Relaxed structures: C2/m Pt3Si(11-1) on Fm-3m VN(100)

3 cells of Pt3Si(11-1) on 10 of VN(100), with [101] along [011]; the film is strained by +3.5% and +1.3% in the plane and −2.2% along its normal. The learned potential PET-MAD placed the film on the substrate, for up to three pairs of terminations. DFT then relaxed up to 6 Å on each side of the interface, with the rest of the substrate held and the rest of the film rigid, and the same atoms of each slab alone.

The interface (60 N, 54 Pt, 18 Si and 60 V atoms), relaxed in r2SCAN+rVV10:
192
Lattice="-5.7975 0 0 -2.8987 -14.4937 0 0 0 38.4" pbc="T T F"
N -8.692 -14.491 7.276
N -5.793 -14.491 7.276
N -5.793 -11.592 7.276
N -2.894 -11.592 7.276
N -5.793 -8.693 7.276
N -2.894 -8.693 7.276
N -5.793 -5.794 7.276
N -2.894 -5.794 7.276
N -5.793 -2.896 7.276
N -2.894 -2.896 7.276
V -7.246 -13.043 7.524
V -4.348 -13.043 7.524
V -7.246 -10.145 7.524
V -4.348 -10.145 7.524
V -4.348 -7.246 7.524
V -1.449 -7.246 7.524
V -4.348 -4.347 7.524
V -1.449 -4.347 7.524
V -4.348 -1.448 7.524
V -1.449 -1.448 7.524
V -5.795 -11.599 9.325
V -2.897 -11.599 9.325
V -5.795 -8.7 9.325
V -2.897 -8.7 9.325
V -5.795 -5.801 9.325
V -2.897 -5.801 9.325
V -5.795 -2.902 9.325
V -2.897 -2.902 9.325
V -5.795 -0.004 9.325
V -2.897 -0.004 9.325
N -7.243 -13.047 9.437
N -4.344 -13.047 9.437
N -7.243 -10.148 9.437
N -4.344 -10.148 9.437
N -7.243 -7.249 9.437
N -4.344 -7.249 9.437
N -4.344 -4.351 9.437
N -1.445 -4.351 9.437
N -4.344 -1.452 9.437
N -1.445 -1.452 9.437
V -7.247 -13.044 11.471
V -4.348 -13.044 11.471
N -5.798 -11.595 11.471
N -2.899 -11.595 11.471
V -7.247 -10.146 11.471
V -4.348 -10.146 11.471
N -5.798 -8.696 11.471
N -2.899 -8.696 11.471
V -4.348 -7.247 11.471
V -1.449 -7.247 11.471
N -5.798 -5.798 11.471
N -2.899 -5.798 11.471
V -4.348 -4.348 11.471
V -1.449 -4.348 11.471
N -5.798 -2.899 11.471
N -2.899 -2.899 11.471
V -4.348 -1.449 11.471
V -1.449 -1.449 11.471
N -2.899 0 11.471
N 0 0 11.471
N -7.359 -13.047 13.443
N -4.472 -10.151 13.431
N -1.569 -7.255 13.438
V -5.8 -14.342 13.484
N -4.259 -13.035 13.464
V -5.822 -11.763 13.484
V -2.91 -11.427 13.483
N -7.176 -10.151 13.534
V -2.913 -8.873 13.476
V -5.841 -8.549 13.472
N -4.28 -7.261 13.464
V -5.821 -5.946 13.5
V -2.912 -5.659 13.485
N -4.419 -4.346 13.509
N -1.38 -4.35 13.512
V -2.891 -3.01 13.466
V -5.791 -2.781 13.46
N -1.519 -1.452 13.524
N -4.269 -1.449 13.523
V -5.798 -0.159 13.463
V -7.103 -13.021 15.428
V -4.208 -10.152 15.362
V -7.093 -7.282 15.432
N -8.661 -14.423 15.531
V -4.416 -13.038 15.484
N -5.76 -11.533 15.527
N -5.756 -8.769 15.528
N -2.867 -8.688 15.545
V -4.432 -7.265 15.482
N -2.87 -5.879 15.521
N -5.788 -5.739 15.532
N -5.816 -2.957 15.549
N -2.887 -0.047 15.542
N -2.861 -11.605 15.564
V -4.217 -4.373 15.586
V -1.579 -4.317 15.578
N -2.912 -2.823 15.56
V -4.461 -1.476 15.59
V -1.339 -1.396 15.621
V -7.245 -10.139 15.707
N -7.219 -13.048 17.431
N -7.206 -7.255 17.411
V -2.971 -14.463 17.492
N -4.341 -12.976 17.474
V -5.891 -11.604 17.495
V -2.8 -8.756 17.542
V -5.826 -8.662 17.532
N -4.337 -7.319 17.495
V -5.619 -5.833 17.457
V -2.98 -5.846 17.463
V -2.979 -3.072 17.538
V -5.905 -2.746 17.531
V -2.684 -0.002 17.493
V -2.747 -11.567 17.563
N -4.335 -10.141 17.551
N -4.391 -4.335 17.609
N -1.484 -4.393 17.679
N -1.49 -1.486 17.65
N -4.378 -1.428 17.679
N -7.177 -10.131 17.757
Pt -4.036 -10.203 19.613
Pt -1.122 -5.207 19.689
Pt -4.043 -0.698 19.669
Pt -3.06 -7.285 20.084
Pt -5.901 -12.351 20.161
Pt -5.935 -7.809 20.245
Pt -5.793 -2.757 20.214
Si -4.724 -14.404 20.307
Pt -2.997 -12.712 20.255
Si -4.566 -4.98 20.259
Si -1.906 -9.385 20.393
Pt -3.004 -3.119 20.361
Pt -5.969 -10.199 21.824
Si -4.299 -8.415 21.94
Pt -0.153 -0.566 21.867
Si -7.207 -13.276 21.991
Pt -2.968 -5.391 22.01
Si -1.315 -3.605 22.045
Pt -3.094 -10.545 22.141
Pt -5.911 -5.725 22.146
Pt -3.054 -0.877 22.161
Pt -4.727 -12.761 22.706
Pt -1.833 -7.933 22.689
Pt -4.679 -3.107 22.755
Pt -7.185 -11.871 23.876
Pt -4.292 -7.08 23.886
Pt -1.381 -2.196 23.911
Pt -3.056 -14.082 24.464
Pt -5.969 -9.268 24.456
Pt -3.044 -4.414 24.513
Si -4.734 -11.333 24.554
Si -1.835 -6.502 24.554
Si -4.734 -1.67 24.554
Pt -5.953 -14.37 24.685
Pt -3.055 -9.539 24.685
Pt -5.953 -4.707 24.685
Pt -3.109 -11.933 26.224
Pt -6.008 -7.102 26.224
Pt -3.109 -2.271 26.224
Pt -6.013 -12.241 26.447
Si -7.228 -10.14 26.355
Pt -3.114 -7.41 26.447
Si -4.33 -5.308 26.355
Pt -6.013 -2.579 26.447
Si -1.431 -0.477 26.355
Pt -7.678 -14.421 27.033
Pt -4.779 -9.59 27.033
Pt -1.881 -4.759 27.033
Pt -4.305 -13.555 28.199
Pt -7.204 -8.724 28.199
Pt -4.305 -3.892 28.199
Pt -3.072 -10.925 28.705
Pt -5.971 -6.093 28.705
Pt -3.072 -1.262 28.705
Si -7.623 -13.039 28.961
Pt -5.924 -11.287 29.033
Si -4.724 -8.208 28.961
Pt -3.025 -6.455 29.033
Si -1.825 -3.377 28.961
Pt -5.924 -1.624 29.033
Pt -5.952 -13.647 30.613
Pt -3.053 -8.816 30.613
Pt -5.952 -3.985 30.613
Si -4.317 -11.865 30.724
Si -1.418 -7.034 30.724
Si -4.317 -2.203 30.724
Pt -3.052 -13.991 30.764
Pt -5.951 -9.16 30.764
Pt -3.052 -4.329 30.764
Pt -7.854 -11.389 31.108
Pt -4.955 -6.558 31.108
Pt -2.057 -1.727 31.108

The strained slab of C2/m Pt3Si(11-1) alone (54 Pt and 18 Si atoms), relaxed in r2SCAN+rVV10:
72
Lattice="-5.7975 0 0 -2.8987 -14.4937 0 0 0 25.6" pbc="T T F"
Pt -4.059 -0.296 7.147
Pt -4.019 -9.759 7.181
Pt -1.225 -5.183 7.166
Pt -3.38 -7.058 7.379
Pt -6.129 -12.052 7.489
Si -7.48 -9.921 7.494
Si -4.625 -4.938 7.503
Pt -5.86 -2.709 7.501
Si -4.761 -14.212 7.575
Pt -3.148 -12.469 7.664
Pt -6.239 -7.849 7.664
Pt -3.074 -2.971 7.704
Pt -0.234 -0.484 9.136
Si -4.301 -8.269 9.203
Si -7.245 -13.21 9.275
Pt -5.891 -10.095 9.349
Si -1.343 -3.508 9.309
Pt -3.007 -5.258 9.36
Pt -3.013 -10.431 9.547
Pt -5.915 -5.664 9.522
Pt -3.062 -0.793 9.545
Pt -4.743 -12.645 10.035
Pt -1.88 -7.83 10.047
Pt -4.714 -2.994 10.085
Pt -7.214 -11.848 11.225
Pt -4.316 -7.001 11.242
Pt -1.398 -2.129 11.238
Pt -3.09 -14.015 11.795
Si -4.752 -11.232 11.901
Pt -5.984 -9.156 11.852
Si -1.853 -6.401 11.901
Pt -3.071 -4.314 11.86
Si -4.752 -1.569 11.901
Pt -5.972 -14.269 12.032
Pt -3.073 -9.437 12.032
Pt -5.972 -4.606 12.032
Pt -3.127 -11.832 13.571
Pt -6.026 -7.001 13.571
Pt -3.127 -2.17 13.571
Si -7.247 -10.039 13.703
Si -4.348 -5.207 13.703
Si -1.449 -0.376 13.703
Pt -6.031 -12.14 13.794
Pt -3.133 -7.309 13.794
Pt -6.031 -2.478 13.794
Pt -7.697 -14.32 14.38
Pt -4.798 -9.489 14.38
Pt -1.899 -4.658 14.38
Pt -4.324 -13.454 15.546
Pt -7.222 -8.623 15.546
Pt -4.323 -3.791 15.546
Pt -3.091 -10.824 16.053
Pt -5.989 -5.992 16.053
Pt -3.091 -1.161 16.053
Si -7.641 -12.938 16.308
Si -4.743 -8.107 16.308
Si -1.844 -3.276 16.308
Pt -5.942 -11.185 16.381
Pt -3.043 -6.354 16.381
Pt -5.942 -1.523 16.381
Pt -5.97 -13.546 17.96
Pt -3.072 -8.715 17.96
Pt -5.97 -3.884 17.96
Pt -3.07 -13.89 18.111
Si -4.335 -11.764 18.072
Pt -5.969 -9.059 18.111
Si -1.437 -6.933 18.072
Pt -3.07 -4.228 18.111
Si -4.335 -2.102 18.072
Pt -7.873 -11.288 18.455
Pt -4.974 -6.457 18.455
Pt -2.075 -1.625 18.455

The interface (60 N, 54 Pt, 18 Si and 60 V atoms), relaxed in r2SCAN+rVV10:
192
Lattice="-5.7975 0 0 -2.8987 -14.4937 0 0 0 38.4" pbc="T T F"
N -8.692 -14.491 7.329
N -5.793 -14.491 7.329
N -5.793 -11.592 7.329
N -2.894 -11.592 7.329
N -5.793 -8.693 7.329
N -2.894 -8.693 7.329
N -5.793 -5.794 7.329
N -2.894 -5.794 7.329
N -5.793 -2.896 7.329
N -2.894 -2.896 7.329
V -7.246 -13.043 7.577
V -4.348 -13.043 7.577
V -7.246 -10.145 7.577
V -4.348 -10.145 7.577
V -4.348 -7.246 7.577
V -1.449 -7.246 7.577
V -4.348 -4.347 7.577
V -1.449 -4.347 7.577
V -4.348 -1.448 7.577
V -1.449 -1.448 7.577
V -5.795 -11.599 9.379
V -2.897 -11.599 9.379
V -5.795 -8.7 9.379
V -2.897 -8.7 9.379
V -5.795 -5.801 9.379
V -2.897 -5.801 9.379
V -5.795 -2.902 9.379
V -2.897 -2.902 9.379
V -5.795 -0.004 9.379
V -2.897 -0.004 9.379
N -7.243 -13.047 9.49
N -4.344 -13.047 9.49
N -7.243 -10.148 9.49
N -4.344 -10.148 9.49
N -7.243 -7.249 9.49
N -4.344 -7.249 9.49
N -4.344 -4.351 9.49
N -1.445 -4.351 9.49
N -4.344 -1.452 9.49
N -1.445 -1.452 9.49
V -7.247 -13.044 11.524
V -4.348 -13.044 11.524
N -5.798 -11.595 11.524
N -2.899 -11.595 11.524
V -7.247 -10.146 11.524
V -4.348 -10.146 11.524
N -5.798 -8.696 11.524
N -2.899 -8.696 11.524
V -4.348 -7.247 11.524
V -1.449 -7.247 11.524
N -5.798 -5.798 11.524
N -2.899 -5.798 11.524
V -4.348 -4.348 11.524
V -1.449 -4.348 11.524
N -5.798 -2.899 11.524
N -2.899 -2.899 11.524
V -4.348 -1.449 11.524
V -1.449 -1.449 11.524
N -2.899 0 11.524
N 0 0 11.524
V -2.903 -14.366 13.523
N -4.446 -13.054 13.498
N -7.163 -13.044 13.536
N -7.333 -10.136 13.499
V -5.761 -8.83 13.51
V -2.918 -8.536 13.48
N -7.169 -7.25 13.539
V -2.91 -5.932 13.522
N -4.291 -4.334 13.534
N -1.559 -4.332 13.517
V -2.928 -2.709 13.475
V -2.924 -0.174 13.463
V -2.907 -11.75 13.558
V -5.793 -11.445 13.58
N -4.258 -10.148 13.57
N -4.432 -7.23 13.565
V -5.824 -5.649 13.566
V -5.835 -3.005 13.553
N -4.444 -1.443 13.614
N -1.387 -1.44 13.599
V -7.103 -10.132 15.449
V -4.192 -13.059 15.49
V -4.45 -4.353 15.528
V -1.332 -4.324 15.527
N -5.779 -14.479 15.583
V -7.331 -13.073 15.566
N -5.778 -11.651 15.581
N -2.866 -11.526 15.57
N -2.874 -8.745 15.578
N -5.797 -8.639 15.571
V -1.552 -7.212 15.577
N -5.796 -5.848 15.588
N -2.926 -5.753 15.596
N -2.913 -2.935 15.558
N -5.781 -2.838 15.62
N -5.794 -0.078 15.626
V -4.42 -10.129 15.654
V -4.277 -7.296 15.682
V -1.505 -1.495 15.741
V -4.274 -1.439 15.772
N -4.362 -13.045 17.47
V -2.881 -11.729 17.496
V -5.665 -11.502 17.53
V -5.635 -8.717 17.52
V -2.875 -8.56 17.536
V -5.961 -5.843 17.527
N -1.479 -4.311 17.509
V -2.969 -2.797 17.513
V -8.669 -14.434 17.623
N -7.205 -12.998 17.59
N -7.174 -10.151 17.603
N -7.205 -7.311 17.624
V -2.868 -5.923 17.56
N -4.4 -4.352 17.63
V -5.884 -2.81 17.591
V -3.067 -0.003 17.555
N -4.239 -10.131 17.747
N -4.371 -7.204 17.721
N -4.414 -1.464 17.921
N -1.518 -1.424 17.852
Pt -6.93 -9.953 19.678
Pt -4.239 -4.793 19.654
Pt -1.535 -0.526 19.789
Pt -3.78 -10.684 19.86
Pt -4.44 -0.538 20.038
Si -3.186 -13.064 20.132
Pt -1.349 -5.754 20.126
Si -5.194 -8.628 20.437
Pt -5.758 -12.582 20.466
Pt -2.911 -7.966 20.494
Si -2.377 -3.71 20.478
Pt -5.951 -2.946 20.535
Pt -5.195 -6.711 21.734
Pt -8.099 -11.679 21.854
Pt -2.528 -1.896 21.895
Pt -4.086 -13.94 22.329
Pt -6.904 -9.13 22.267
Si -2.785 -6.372 22.288
Pt -4.079 -4.223 22.298
Si -5.726 -11.301 22.402
Si -5.76 -1.498 22.387
Pt -4.074 -9.509 22.531
Pt -6.994 -14.163 22.567
Pt -1.154 -4.557 22.676
Pt -7.012 -6.992 24.041
Pt -4.109 -11.799 24.111
Pt -4.212 -2.134 24.096
Si -2.417 -10.011 24.261
Pt -4.078 -7.27 24.267
Si -5.308 -5.228 24.296
Si -2.555 -0.365 24.289
Pt -7.006 -12.082 24.361
Pt -1.26 -2.394 24.356
Pt -2.918 -14.303 24.846
Pt -5.817 -9.472 24.846
Pt -2.918 -4.64 24.846
Pt -5.369 -13.409 26.081
Pt -2.471 -8.577 26.081
Pt -5.369 -3.746 26.081
Si -2.866 -12.801 26.622
Si -5.764 -7.97 26.622
Si -2.866 -3.138 26.622
Pt -4.179 -10.803 26.661
Pt -1.28 -5.971 26.661
Pt -4.179 -1.14 26.661
Pt -6.998 -11.009 26.917
Pt -4.099 -6.178 26.917
Pt -1.201 -1.346 26.917
Pt -7.04 -13.414 28.264
Pt -4.141 -8.583 28.264
Pt -1.243 -3.751 28.264
Pt -4.121 -13.602 28.535
Pt -7.02 -8.771 28.535
Pt -4.121 -3.939 28.535
Si -5.442 -11.522 28.767
Si -2.544 -6.691 28.767
Si -5.442 -1.86 28.767
Pt -2.961 -11.014 29.153
Pt -5.86 -6.183 29.153
Pt -2.961 -1.352 29.153
Pt -5.214 -9.885 30.538
Pt -2.315 -5.054 30.538
Pt -5.214 -0.223 30.538
Pt -6.838 -12.114 30.712
Pt -3.94 -7.283 30.712
Pt -1.041 -2.452 30.712
Si -5.771 -14.272 30.865
Si -2.872 -9.441 30.865
Si -5.771 -4.61 30.865
Pt -4.101 -12.72 31.059
Pt -7 -7.889 31.059
Pt -4.101 -3.058 31.059

The strained slab of C2/m Pt3Si(11-1) alone (54 Pt and 18 Si atoms), relaxed in r2SCAN+rVV10:
72
Lattice="-5.7975 0 0 -2.8987 -14.4937 0 0 0 25.6" pbc="T T F"
Pt -1.555 -1.171 7.196
Pt -6.62 -10.191 7.339
Si -5.389 -8.243 7.356
Pt -3.659 -5.437 7.448
Si -2.181 -3.644 7.44
Pt -3.996 -10.987 7.533
Pt -6.772 -6.263 7.489
Pt -4.657 -0.706 7.541
Si -3.288 -13.335 7.575
Pt -2.996 -8.382 7.607
Pt -5.685 -3.389 7.66
Pt -5.678 -13.173 7.828
Pt -7.941 -11.935 9.239
Pt -2.858 -2.234 9.193
Si -2.582 -6.767 9.294
Si -5.593 -11.329 9.363
Pt -5.016 -7.002 9.392
Si -5.319 -1.976 9.564
Pt -0.997 -0.052 9.679
Pt -7.101 -9.245 9.818
Pt -1.491 -4.671 9.817
Pt -4.401 -4.379 9.883
Pt -4.15 -9.509 10.025
Pt -6.865 -14.313 10.093
Pt -4.203 -11.99 11.29
Pt -1.425 -7.045 11.398
Pt -1.111 -2.506 11.547
Pt -4.059 -2.264 11.622
Si -2.512 -10.199 11.661
Si -5.536 -5.366 11.678
Si -2.387 -0.486 11.685
Pt -7.014 -12.186 11.792
Pt -4.2 -7.377 11.877
Pt -8.675 -14.426 12.24
Pt -5.776 -9.594 12.24
Pt -2.877 -4.763 12.24
Pt -5.328 -13.531 13.476
Pt -2.43 -8.7 13.476
Pt -5.328 -3.869 13.476
Si -2.825 -12.924 14.016
Si -5.723 -8.092 14.016
Si -2.825 -3.261 14.016
Pt -4.138 -10.925 14.055
Pt -1.239 -6.094 14.055
Pt -4.138 -1.263 14.055
Pt -6.957 -11.132 14.312
Pt -4.058 -6.301 14.312
Pt -1.16 -1.469 14.312
Pt -6.999 -13.537 15.659
Pt -4.101 -8.706 15.659
Pt -1.202 -3.874 15.659
Pt -4.08 -13.725 15.929
Pt -6.979 -8.893 15.929
Pt -4.08 -4.062 15.929
Si -5.401 -11.645 16.161
Si -2.503 -6.814 16.161
Si -5.401 -1.983 16.161
Pt -2.92 -11.137 16.547
Pt -5.819 -6.306 16.547
Pt -2.92 -1.475 16.547
Pt -5.173 -10.008 17.933
Pt -2.274 -5.177 17.933
Pt -5.173 -0.345 17.933
Pt -6.797 -12.237 18.107
Pt -3.898 -7.406 18.107
Pt -1 -2.575 18.107
Si -5.73 -14.395 18.26
Si -2.831 -9.564 18.26
Si -5.73 -4.733 18.26
Pt -4.06 -12.843 18.453
Pt -6.959 -8.012 18.453
Pt -4.06 -3.18 18.453
